Relaxed structures from a DFT study of Hf in place of Zr at the 180° domain wall on (010) in polar orthorhombic (Pca21) ZrO2

They can include metastable forms and reference structures, such as a clean host or a free molecule. Learned potentials proposed many of the starting structures, and made any amorphous part.

The defect with the wall at one place (HfO112Zr55), relaxed in r2SCAN+rVV10:
168
Lattice="5.0826 5.2714 0 -5.0826 5.2714 0 0.0007 0.0002 35.3542" pbc="T T T"
O -1.28 1.378 0.221
O -3.821 6.532 0.221
O 1.262 6.533 0.221
O -1.28 6.649 0.221
Zr 0.02 2.813 1.165
Zr -2.521 5.097 1.165
Zr 2.562 5.097 1.165
Zr 0.02 8.084 1.165
O -3.168 3.309 2.134
O 1.915 3.309 2.134
O -0.627 4.601 2.134
O -0.627 9.873 2.134
O -0.617 1.963 2.905
O -3.158 5.947 2.905
O 1.924 5.947 2.905
O -0.617 7.234 2.905
Zr 0.041 0.171 3.873
Zr 0.042 5.443 3.873
Zr -2.5 7.739 3.873
Zr 2.583 7.739 3.873
O -1.227 3.875 4.839
O -3.768 4.035 4.839
O 1.315 4.035 4.839
O -1.227 9.147 4.839
O 1.315 1.399 5.252
O -1.227 6.511 5.252
O 3.856 6.511 5.252
O 1.314 6.67 5.252
Zr 0.041 2.807 6.219
Zr -2.5 5.103 6.219
Zr 2.583 5.103 6.219
Zr 0.041 8.078 6.219
O -3.159 3.311 7.186
O 1.924 3.311 7.186
O -0.618 4.599 7.186
O -0.618 9.87 7.186
O -0.628 1.965 7.958
O -3.169 5.945 7.958
O 1.913 5.945 7.958
O -0.628 7.237 7.958
Zr 0.019 0.177 8.926
Zr 0.019 5.449 8.927
Zr -2.523 7.733 8.927
Zr 2.56 7.733 8.927
O 1.26 3.897 9.87
O -1.282 4.013 9.87
O 3.801 4.013 9.87
O 1.26 9.168 9.87
O 1.288 1.377 10.311
O -1.254 6.533 10.311
O 3.829 6.533 10.311
O 1.288 6.649 10.311
Zr -0.012 2.812 11.255
Zr -2.554 5.098 11.255
Zr 2.529 5.098 11.255
Zr -0.012 8.084 11.255
O -1.904 3.311 12.226
O 3.179 3.311 12.226
O 0.637 4.599 12.226
O 0.638 9.87 12.226
O 0.625 1.962 12.993
O -1.916 5.948 12.993
O 3.166 5.948 12.993
O 0.625 7.233 12.993
Zr -0.038 0.17 13.962
Zr -0.038 5.441 13.962
Zr -2.58 7.74 13.962
Zr 2.503 7.741 13.962
O 1.229 3.869 14.937
O -1.312 4.041 14.938
O 3.77 4.041 14.938
O 1.229 9.14 14.938
O -1.311 1.408 15.337
O -3.853 6.502 15.337
O 1.23 6.502 15.337
O -1.311 6.679 15.337
Zr -0.034 2.802 16.314
Zr -2.575 5.108 16.314
Zr 2.507 5.108 16.314
Zr -0.034 8.073 16.314
O -1.882 3.332 17.307
O 3.201 3.333 17.308
O 0.659 4.578 17.307
O 0.66 9.848 17.308
O 0.657 1.942 18.026
O -1.885 5.967 18.026
O 3.199 5.968 18.025
O 0.656 7.214 18.027
Zr -0.038 0.165 19.017
Zr -0.039 5.435 19.02
Zr -2.578 7.745 19.018
Zr 2.503 7.745 19.018
O 1.226 3.86 20.002
O -1.316 4.049 20.004
O 3.768 4.051 20.002
O 1.225 9.132 20.006
O -1.314 1.415 20.389
O -3.857 6.495 20.391
O 1.227 6.495 20.391
O -1.315 6.685 20.39
Zr -0.036 2.798 21.375
Zr -2.583 5.109 21.378
Zr 2.506 5.111 21.376
Zr -0.037 8.073 21.377
O -1.88 3.331 22.368
O 3.196 3.327 22.363
O 0.665 4.57 22.372
O 0.656 9.845 22.381
O 0.657 1.93 23.086
O -1.874 5.968 23.081
O 3.219 5.963 23.083
O 0.67 7.205 23.079
Hf -0.038 0.171 24.079
Zr -0.033 5.436 24.076
Zr -2.577 7.743 24.073
Zr 2.507 7.746 24.075
O 3.778 4.054 25.049
O 1.226 9.141 25.048
O 1.232 3.86 25.061
O -1.311 4.048 25.059
O -1.305 1.408 25.441
O -3.856 6.49 25.441
O 1.233 6.499 25.448
O -1.311 6.686 25.447
Zr -0.033 2.8 26.43
Zr -2.576 5.111 26.428
Zr 2.51 5.109 26.428
Zr -0.032 8.076 26.427
O -1.883 3.329 27.418
O 3.202 3.331 27.417
O 0.66 4.578 27.422
O 0.66 9.85 27.421
O 0.663 1.942 28.14
O -1.88 5.967 28.14
O 3.204 5.968 28.139
O 0.661 7.215 28.14
Zr -0.03 0.167 29.134
Zr -0.03 5.438 29.132
Zr -2.571 7.744 29.132
Zr 2.51 7.744 29.132
O 1.234 3.867 30.109
O -1.308 4.043 30.108
O 3.775 4.043 30.108
O 1.234 9.139 30.109
O -1.308 1.405 30.508
O -3.849 6.506 30.509
O 1.233 6.505 30.509
O -1.308 6.677 30.509
Zr -0.035 2.806 31.484
Zr -2.576 5.105 31.484
Zr 2.506 5.105 31.484
Zr -0.035 8.077 31.485
O -1.913 3.313 32.453
O 3.17 3.313 32.453
O 0.628 4.598 32.453
O 0.628 9.869 32.453
O 0.64 1.964 33.22
O -1.901 5.947 33.22
O 3.182 5.947 33.22
O 0.64 7.235 33.22
Zr -0.01 0.177 34.191
Zr -0.01 5.448 34.191
Zr -2.551 7.733 34.191
Zr 2.532 7.733 34.191
O -1.251 3.897 35.135
O -3.793 4.013 35.135
O 1.29 4.013 35.135
O -1.251 9.169 35.135

The defect with the wall at one place (HfO112Zr55), relaxed in r2SCAN+rVV10:
168
Lattice="5.0826 5.2714 0 -5.0826 5.2714 0 0.0007 0.0002 35.3542" pbc="T T T"
O -1.227 1.376 0.22
O -3.768 6.531 0.22
O 1.314 6.531 0.22
O -1.227 6.647 0.22
Zr 0.073 2.811 1.163
Zr -2.468 5.096 1.163
Zr 2.615 5.096 1.163
Zr 0.073 8.083 1.163
O -3.118 3.309 2.134
O 1.964 3.31 2.134
O -0.577 4.598 2.134
O -0.577 9.869 2.134
O -0.564 1.96 2.9
O -3.106 5.947 2.9
O 1.977 5.947 2.9
O -0.565 7.232 2.9
Zr 0.099 0.168 3.87
Zr 0.099 5.44 3.869
Zr -2.442 7.739 3.87
Zr 2.641 7.739 3.87
O -1.168 3.867 4.845
O -3.709 4.04 4.845
O 1.373 4.04 4.845
O -1.168 9.139 4.845
O -1.169 1.229 5.245
O -1.169 6.501 5.245
O -3.71 6.678 5.245
O 1.372 6.678 5.245
Zr 0.096 2.801 6.221
Zr -2.445 5.107 6.221
Zr 2.637 5.107 6.221
Zr 0.096 8.071 6.222
O -3.139 3.331 7.214
O 1.944 3.331 7.215
O -0.597 4.577 7.214
O -0.598 9.848 7.214
O -0.597 1.941 7.932
O -3.138 5.967 7.932
O 1.945 5.966 7.932
O -0.596 7.213 7.933
Zr 0.1 0.164 8.924
Zr 0.1 5.434 8.926
Zr -2.441 7.745 8.925
Zr 2.64 7.744 8.925
O -1.164 3.859 9.909
O -3.705 4.05 9.909
O 1.379 4.049 9.912
O -1.163 9.131 9.913
O -1.164 1.223 10.297
O -1.165 6.494 10.298
O -3.706 6.685 10.296
O 1.377 6.684 10.297
Zr 0.099 2.797 11.283
Zr -2.444 5.11 11.283
Zr 2.646 5.108 11.285
Zr 0.101 8.071 11.284
O -3.132 3.325 12.269
O 1.944 3.33 12.275
O -0.601 4.569 12.279
O -0.592 9.843 12.287
O -0.596 1.928 12.992
O -3.156 5.962 12.99
O 1.937 5.967 12.988
O -0.606 7.203 12.986
Hf 0.102 0.17 13.987
Zr 0.097 5.434 13.983
Zr -2.444 7.745 13.982
Zr 2.641 7.743 13.981
O -1.168 3.858 14.968
O 1.375 4.047 14.966
O -3.713 4.053 14.956
O -1.162 9.139 14.956
O -1.163 1.218 15.349
O -3.713 6.679 15.349
O -1.168 6.498 15.356
O 1.376 6.685 15.355
Zr 0.099 2.799 16.339
Zr -2.446 5.107 16.337
Zr 2.64 5.11 16.336
Zr 0.097 8.074 16.335
O -3.137 3.33 17.325
O 1.948 3.329 17.327
O -0.596 4.577 17.329
O -0.596 9.849 17.329
O -0.599 1.941 18.049
O -3.14 5.967 18.048
O 1.945 5.966 18.05
O -0.596 7.214 18.049
Zr 0.094 0.165 19.042
Zr 0.095 5.437 19.041
Zr -2.446 7.743 19.041
Zr 2.635 7.743 19.042
O -1.17 3.866 20.018
O -3.711 4.042 20.017
O 1.372 4.042 20.017
O -1.17 9.138 20.018
O -1.169 1.233 20.418
O -1.169 6.504 20.418
O -3.71 6.675 20.418
O 1.372 6.676 20.418
Zr 0.099 2.805 21.394
Zr -2.443 5.104 21.394
Zr 2.639 5.104 21.395
Zr 0.099 8.076 21.395
O -3.107 3.312 22.363
O 1.976 3.312 22.363
O -0.565 4.596 22.363
O -0.565 9.868 22.363
O -0.577 1.963 23.13
O -3.118 5.946 23.13
O 1.964 5.946 23.13
O -0.577 7.234 23.131
Zr 0.073 0.176 24.101
Zr 0.073 5.447 24.101
Zr -2.469 7.733 24.102
Zr 2.614 7.733 24.102
O 1.314 3.896 25.045
O -1.227 4.012 25.045
O 3.855 4.012 25.045
O 1.314 9.168 25.045
O -1.199 1.26 25.486
O -1.2 6.532 25.486
O -3.741 6.648 25.486
O 1.342 6.648 25.486
Zr 0.042 2.812 26.429
Zr -2.5 5.096 26.43
Zr 2.583 5.097 26.43
Zr 0.042 8.084 26.43
O -1.852 3.308 27.398
O -4.394 4.6 27.398
O 0.689 4.6 27.398
O -1.853 8.579 27.398
O 0.679 1.962 28.169
O -1.863 5.946 28.169
O 3.22 5.946 28.169
O 0.679 7.234 28.169
Zr 0.02 0.171 29.137
Zr 0.02 5.442 29.137
Zr -2.521 7.738 29.137
Zr 2.561 7.738 29.137
O 1.288 3.874 30.103
O -1.253 4.034 30.103
O 3.829 4.034 30.104
O 1.288 9.146 30.104
O -1.253 1.398 30.516
O -3.794 6.51 30.516
O 1.288 6.51 30.516
O -1.253 6.67 30.516
Zr 0.02 2.806 31.483
Zr -2.521 5.102 31.483
Zr 2.561 5.102 31.483
Zr 0.02 8.078 31.483
O -1.862 3.31 32.45
O -4.404 4.598 32.45
O 0.679 4.598 32.45
O -1.862 8.582 32.45
O 0.689 1.964 33.221
O -1.852 5.944 33.221
O 3.231 5.944 33.221
O 0.689 7.236 33.221
Zr 0.042 0.176 34.19
Zr 0.042 5.448 34.19
Zr -2.499 7.731 34.19
Zr 2.584 7.731 34.19
O -1.198 3.895 35.133
O -3.739 4.013 35.133
O 1.343 4.013 35.133
O -1.198 9.167 35.133

The defect with the wall at one place (HfO112Zr55), relaxed in r2SCAN+rVV10:
168
Lattice="5.0826 5.2714 0 -5.0826 5.2714 0 0.0007 0.0002 35.3542" pbc="T T T"
O -1.281 1.376 0.222
O -3.823 6.531 0.222
O 1.26 6.531 0.222
O -1.281 6.648 0.222
Zr 0.019 2.811 1.165
Zr -2.522 5.095 1.166
Zr 2.56 5.095 1.165
Zr 0.019 8.083 1.165
O -3.169 3.307 2.134
O 1.913 3.307 2.134
O -0.628 4.6 2.133
O -0.628 9.871 2.134
O -0.619 1.961 2.905
O -3.16 5.945 2.905
O 1.923 5.945 2.905
O -0.619 7.233 2.905
Zr 0.04 0.17 3.873
Zr 0.04 5.441 3.873
Zr -2.501 7.737 3.873
Zr 2.582 7.737 3.873
O -1.228 3.874 4.839
O -3.769 4.033 4.839
O 1.313 4.033 4.839
O -1.228 9.145 4.839
O 1.313 1.397 5.252
O -1.228 6.509 5.252
O 3.855 6.509 5.252
O 1.313 6.669 5.252
Zr 0.04 2.805 6.219
Zr -2.501 5.101 6.219
Zr 2.581 5.101 6.219
Zr 0.04 8.077 6.219
O -3.16 3.309 7.186
O 1.923 3.309 7.186
O -0.619 4.597 7.186
O -0.619 9.869 7.186
O -0.629 1.964 7.957
O -3.171 5.943 7.957
O 1.912 5.943 7.958
O -0.629 7.235 7.957
Zr 0.017 0.176 8.926
Zr 0.017 5.447 8.926
Zr -2.524 7.732 8.927
Zr 2.559 7.731 8.927
O 1.259 3.895 9.87
O -1.282 4.012 9.87
O 3.8 4.012 9.87
O 1.259 9.166 9.87
O 1.287 1.375 10.311
O -1.255 6.532 10.311
O 3.828 6.531 10.311
O 1.286 6.647 10.311
Zr -0.013 2.811 11.256
Zr -2.554 5.096 11.255
Zr 2.528 5.096 11.256
Zr -0.013 8.082 11.255
O -1.905 3.309 12.226
O 3.177 3.309 12.226
O 0.635 4.599 12.225
O 0.637 9.869 12.226
O 0.625 1.96 12.993
O -1.918 5.946 12.994
O 3.165 5.947 12.993
O 0.623 7.232 12.995
Zr -0.039 0.168 13.961
Zr -0.04 5.439 13.964
Zr -2.579 7.739 13.963
Zr 2.502 7.74 13.963
O 1.229 3.867 14.938
O -1.313 4.039 14.94
O 3.77 4.041 14.938
O 1.228 9.139 14.942
O -1.311 1.407 15.337
O -3.853 6.5 15.339
O 1.231 6.499 15.339
O -1.311 6.678 15.338
Zr -0.032 2.798 16.314
Zr -2.58 5.106 16.318
Zr 2.509 5.108 16.316
Zr -0.034 8.073 16.317
O -1.88 3.328 17.307
O 3.196 3.325 17.302
O 0.664 4.57 17.31
O 0.656 9.844 17.319
O 0.654 1.929 18.028
O -1.877 5.965 18.025
O 3.216 5.959 18.026
O 0.666 7.205 18.023
Hf -0.039 0.17 19.02
Zr -0.034 5.434 19.016
Zr -2.578 7.741 19.014
Zr 2.507 7.744 19.015
O 1.232 3.858 20.001
O -1.311 4.046 19.999
O 3.777 4.053 19.99
O 1.225 9.139 19.989
O -1.305 1.407 20.382
O -3.856 6.488 20.382
O 1.232 6.498 20.39
O -1.311 6.685 20.388
Zr -0.034 2.798 21.372
Zr -2.576 5.109 21.369
Zr 2.51 5.107 21.369
Zr -0.032 8.073 21.367
O -1.881 3.329 22.361
O 3.205 3.332 22.361
O 0.663 4.574 22.365
O 0.664 9.846 22.365
O 0.664 1.938 23.078
O -1.88 5.967 23.079
O 3.205 5.968 23.078
O 0.661 7.212 23.079
Zr -0.034 0.163 24.074
Zr -0.034 5.435 24.073
Zr -2.575 7.744 24.072
Zr 2.505 7.744 24.073
O 1.229 3.859 25.057
O -1.312 4.048 25.056
O 3.771 4.048 25.057
O 1.229 9.131 25.058
O -1.312 1.412 25.445
O -3.853 6.496 25.445
O 1.23 6.495 25.445
O -1.312 6.683 25.446
Zr -0.035 2.799 26.429
Zr -2.576 5.108 26.43
Zr 2.506 5.108 26.431
Zr -0.035 8.071 26.43
O -1.882 3.33 27.422
O 3.201 3.33 27.422
O 0.659 4.577 27.422
O 0.659 9.848 27.422
O 0.662 1.941 28.14
O -1.88 5.967 28.141
O 3.203 5.967 28.14
O 0.662 7.212 28.14
Zr -0.032 0.165 29.134
Zr -0.032 5.436 29.134
Zr -2.574 7.743 29.134
Zr 2.509 7.743 29.134
O 1.232 3.865 30.11
O -1.31 4.043 30.11
O 3.773 4.043 30.11
O 1.232 9.136 30.11
O -1.31 1.404 30.509
O -3.851 6.503 30.509
O 1.232 6.503 30.509
O -1.31 6.675 30.509
Zr -0.037 2.804 31.486
Zr -2.578 5.103 31.486
Zr 2.504 5.103 31.486
Zr -0.037 8.076 31.486
O -1.915 3.311 32.454
O 3.168 3.311 32.454
O 0.627 4.596 32.454
O 0.627 9.868 32.454
O 0.639 1.962 33.22
O -1.902 5.946 33.22
O 3.181 5.946 33.22
O 0.639 7.233 33.22
Zr -0.011 0.175 34.192
Zr -0.011 5.447 34.192
Zr -2.552 7.732 34.192
Zr 2.53 7.732 34.192
O -1.252 3.896 35.135
O -3.794 4.012 35.135
O 1.289 4.012 35.135
O -1.253 9.167 35.135

The defect with the wall at one place (HfO112Zr55), relaxed in r2SCAN+rVV10:
168
Lattice="5.0826 5.2714 0 -5.0826 5.2714 0 0.0007 0.0002 35.3542" pbc="T T T"
O -1.281 1.376 0.222
O -3.823 6.531 0.222
O 1.26 6.531 0.222
O -1.281 6.647 0.222
Zr 0.019 2.811 1.166
Zr -2.522 5.096 1.166
Zr 2.56 5.096 1.166
Zr 0.019 8.082 1.166
O -3.172 3.309 2.137
O 1.911 3.309 2.137
O -0.631 4.598 2.137
O -0.631 9.869 2.137
O -0.619 1.96 2.904
O -3.16 5.947 2.904
O 1.922 5.947 2.904
O -0.619 7.231 2.904
Zr 0.044 0.168 3.873
Zr 0.044 5.44 3.873
Zr -2.497 7.739 3.873
Zr 2.585 7.739 3.873
O -1.224 3.868 4.848
O -3.765 4.039 4.848
O 1.318 4.039 4.848
O -1.224 9.139 4.848
O 1.317 1.405 5.249
O -1.224 6.501 5.249
O 3.858 6.501 5.249
O 1.317 6.677 5.249
Zr 0.04 2.8 6.224
Zr -2.501 5.106 6.225
Zr 2.582 5.106 6.225
Zr 0.04 8.072 6.225
O -3.19 3.328 7.214
O 1.893 3.328 7.214
O -0.649 4.579 7.214
O -0.648 9.85 7.214
O -0.649 1.943 7.939
O -3.19 5.964 7.939
O 1.892 5.964 7.939
O -0.649 7.214 7.939
Zr 0.04 0.165 8.93
Zr 0.04 5.436 8.93
Zr -2.502 7.742 8.93
Zr 2.581 7.742 8.93
O -1.225 3.866 9.905
O -3.766 4.041 9.905
O 1.317 4.041 9.905
O -1.225 9.137 9.905
O 1.317 1.403 10.306
O -1.225 6.504 10.306
O 3.858 6.504 10.306
O 1.317 6.675 10.306
Zr 0.044 2.804 11.282
Zr -2.498 5.103 11.282
Zr 2.584 5.103 11.282
Zr 0.043 8.075 11.282
O -0.62 9.868 12.249
O -3.162 3.312 12.252
O 1.922 3.311 12.25
O -0.62 4.596 12.251
O -0.633 1.962 13.017
O -3.174 5.945 13.017
O 1.909 5.945 13.018
O -0.631 7.234 13.018
Zr 0.017 0.176 13.987
Zr 0.017 5.447 13.99
Zr -2.523 7.732 13.99
Zr 2.558 7.732 13.99
O 1.259 3.895 14.932
O -1.283 4.011 14.934
O 3.801 4.013 14.933
O 1.258 9.168 14.937
O 1.287 1.374 15.373
O -1.254 6.531 15.374
O 3.829 6.532 15.372
O 1.288 6.647 15.374
Zr -0.011 2.809 16.317
Zr -2.557 5.096 16.319
Zr 2.531 5.097 16.318
Zr -0.012 8.085 16.321
O -1.902 3.308 17.287
O 3.175 3.304 17.283
O 0.642 4.592 17.291
O 0.635 9.865 17.3
O 0.623 1.947 18.054
O -1.908 5.946 18.052
O 3.184 5.942 18.053
O 0.634 7.225 18.051
Hf -0.042 0.174 19.024
Zr -0.036 5.439 19.021
Zr -2.58 7.736 19.018
Zr 2.506 7.74 19.02
O 1.233 3.865 19.997
O -1.31 4.038 19.995
O 3.778 4.045 19.986
O 1.226 9.147 19.985
O -1.304 1.401 20.39
O -3.854 6.494 20.389
O 1.235 6.504 20.397
O -1.309 6.679 20.396
Zr -0.032 2.799 21.371
Zr -2.575 5.108 21.368
Zr 2.511 5.106 21.368
Zr -0.031 8.075 21.366
O -1.885 3.327 22.358
O 3.202 3.33 22.359
O 0.66 4.576 22.362
O 0.66 9.848 22.362
O 0.659 1.941 23.081
O -1.886 5.964 23.082
O 3.2 5.966 23.081
O 0.655 7.214 23.082
Zr -0.036 0.163 24.074
Zr -0.036 5.436 24.073
Zr -2.576 7.743 24.072
Zr 2.504 7.743 24.072
O 1.229 3.86 25.056
O -1.313 4.047 25.055
O 3.77 4.047 25.056
O 1.228 9.132 25.057
O -1.313 1.411 25.445
O -3.854 6.496 25.446
O 1.229 6.496 25.446
O -1.313 6.683 25.446
Zr -0.036 2.799 26.429
Zr -2.577 5.108 26.43
Zr 2.505 5.108 26.43
Zr -0.036 8.071 26.43
O -1.883 3.33 27.421
O 3.199 3.33 27.421
O 0.658 4.577 27.421
O 0.658 9.849 27.421
O 0.66 1.941 28.141
O -1.881 5.966 28.141
O 3.201 5.966 28.141
O 0.66 7.212 28.141
Zr -0.033 0.165 29.134
Zr -0.033 5.436 29.134
Zr -2.574 7.743 29.134
Zr 2.508 7.743 29.134
O 1.231 3.865 30.11
O -1.31 4.042 30.11
O 3.772 4.043 30.11
O 1.231 9.136 30.11
O -1.311 1.404 30.509
O -3.852 6.503 30.509
O 1.231 6.503 30.509
O -1.311 6.675 30.509
Zr -0.037 2.804 31.486
Zr -2.579 5.103 31.486
Zr 2.504 5.104 31.486
Zr -0.037 8.075 31.486
O -1.915 3.312 32.454
O 3.168 3.311 32.454
O 0.626 4.596 32.454
O 0.627 9.867 32.455
O 0.639 1.962 33.221
O -1.902 5.946 33.221
O 3.18 5.946 33.221
O 0.639 7.233 33.221
Zr -0.011 0.175 34.192
Zr -0.011 5.447 34.193
Zr -2.553 7.732 34.192
Zr 2.53 7.732 34.192
O -1.252 3.895 35.136
O -3.794 4.012 35.136
O 1.289 4.012 35.136
O -1.252 9.167 35.136

The defect with the wall at one place (HfO112Zr55), relaxed in r2SCAN+rVV10:
168
Lattice="5.0826 5.2714 0 -5.0826 5.2714 0 0.0007 0.0002 35.3542" pbc="T T T"
O -1.226 1.376 0.217
O -3.768 6.531 0.217
O 1.315 6.531 0.217
O -1.226 6.647 0.217
Zr 0.074 2.811 1.162
Zr -2.467 5.096 1.162
Zr 2.615 5.096 1.162
Zr 0.074 8.082 1.162
O -3.118 3.31 2.133
O 1.965 3.31 2.133
O -0.576 4.598 2.133
O -0.576 9.869 2.133
O -0.564 1.96 2.9
O -3.105 5.947 2.9
O 1.977 5.947 2.9
O -0.564 7.231 2.9
Zr 0.1 0.168 3.869
Zr 0.1 5.439 3.869
Zr -2.442 7.739 3.869
Zr 2.641 7.739 3.869
O -1.168 3.867 4.845
O -3.709 4.04 4.845
O 1.373 4.04 4.845
O -1.168 9.139 4.845
O -1.169 1.229 5.244
O -1.169 6.501 5.244
O -3.71 6.678 5.244
O 1.373 6.678 5.244
Zr 0.096 2.8 6.221
Zr -2.446 5.107 6.221
Zr 2.637 5.107 6.222
Zr 0.096 8.072 6.221
O -3.139 3.33 7.214
O 1.944 3.33 7.214
O -0.597 4.576 7.214
O -0.597 9.848 7.214
O -0.595 1.941 7.933
O -3.137 5.966 7.933
O 1.946 5.966 7.933
O -0.595 7.213 7.933
Zr 0.099 0.163 8.925
Zr 0.099 5.435 8.925
Zr -2.442 7.744 8.925
Zr 2.64 7.744 8.925
O -1.165 3.86 9.909
O -3.706 4.047 9.909
O 1.376 4.047 9.909
O -1.165 9.131 9.909
O -1.165 1.224 10.298
O -1.165 6.496 10.298
O -3.707 6.683 10.298
O 1.376 6.683 10.298
Zr 0.099 2.799 11.283
Zr -2.442 5.108 11.283
Zr 2.64 5.108 11.283
Zr 0.099 8.07 11.283
O -3.136 3.33 12.275
O 1.947 3.33 12.274
O -0.594 4.577 12.274
O -0.595 9.848 12.275
O -0.597 1.941 12.993
O -3.138 5.967 12.993
O 1.945 5.966 12.993
O -0.596 7.212 12.995
Zr 0.097 0.165 13.986
Zr 0.097 5.436 13.988
Zr -2.444 7.743 13.988
Zr 2.637 7.742 13.987
O -1.167 3.864 14.963
O -3.709 4.044 14.962
O 1.375 4.042 14.965
O -1.166 9.137 14.966
O -1.166 1.231 15.363
O -1.168 6.502 15.363
O -3.709 6.676 15.362
O 1.374 6.675 15.363
Zr 0.099 2.801 16.339
Zr -2.442 5.104 16.339
Zr 2.646 5.103 16.341
Zr 0.101 8.077 16.341
O -3.098 3.304 17.3
O 1.978 3.309 17.306
O -0.566 4.591 17.309
O -0.558 9.865 17.317
O -0.572 1.95 18.076
O -3.133 5.939 18.074
O 1.961 5.944 18.073
O -0.583 7.226 18.07
Hf 0.078 0.179 19.047
Zr 0.073 5.447 19.043
Zr -2.47 7.731 19.041
Zr 2.617 7.731 19.04
O 1.315 3.893 19.986
O -1.228 4.011 19.985
O 3.859 4.019 19.977
O 1.308 9.176 19.971
O -1.196 1.254 20.42
O -1.201 6.532 20.426
O -3.747 6.642 20.42
O 1.343 6.652 20.426
Zr 0.04 2.811 21.368
Zr -2.501 5.096 21.367
Zr 2.585 5.096 21.365
Zr 0.042 8.087 21.364
O -1.854 3.307 22.334
O -4.391 4.598 22.337
O 0.69 4.598 22.337
O -1.85 8.58 22.334
O 0.679 1.96 23.105
O -1.864 5.946 23.105
O 3.221 5.947 23.104
O 0.677 7.233 23.105
Zr 0.017 0.169 24.074
Zr 0.017 5.441 24.072
Zr -2.524 7.739 24.072
Zr 2.556 7.739 24.073
O 1.285 3.869 25.047
O -1.257 4.039 25.046
O 3.826 4.039 25.047
O 1.284 9.14 25.048
O -1.256 1.405 25.449
O -3.797 6.502 25.449
O 1.286 6.502 25.449
O -1.256 6.677 25.449
Zr 0.021 2.801 26.424
Zr -2.52 5.106 26.424
Zr 2.562 5.106 26.425
Zr 0.021 8.073 26.425
O -1.832 3.328 27.414
O -4.373 4.579 27.414
O 0.709 4.579 27.414
O -1.832 8.6 27.414
O 0.71 1.944 28.139
O -1.831 5.964 28.139
O 3.251 5.964 28.139
O 0.71 7.215 28.139
Zr 0.021 0.166 29.129
Zr 0.021 5.437 29.129
Zr -2.52 7.742 29.129
Zr 2.563 7.743 29.129
O 1.286 3.866 30.104
O -1.255 4.042 30.104
O 3.827 4.042 30.104
O 1.286 9.138 30.104
O -1.256 1.404 30.505
O -3.797 6.504 30.505
O 1.286 6.504 30.505
O -1.256 6.675 30.505
Zr 0.018 2.804 31.481
Zr -2.524 5.104 31.48
Zr 2.559 5.104 31.481
Zr 0.018 8.076 31.481
O -1.86 3.312 32.449
O -4.401 4.596 32.449
O 0.681 4.596 32.449
O -1.86 8.583 32.449
O 0.694 1.962 33.216
O -1.848 5.946 33.216
O 3.235 5.946 33.216
O 0.693 7.234 33.216
Zr 0.044 0.175 34.188
Zr 0.044 5.447 34.188
Zr -2.498 7.732 34.187
Zr 2.585 7.732 34.187
O -1.198 3.896 35.131
O -3.739 4.012 35.131
O 1.344 4.012 35.131
O -1.197 9.167 35.131
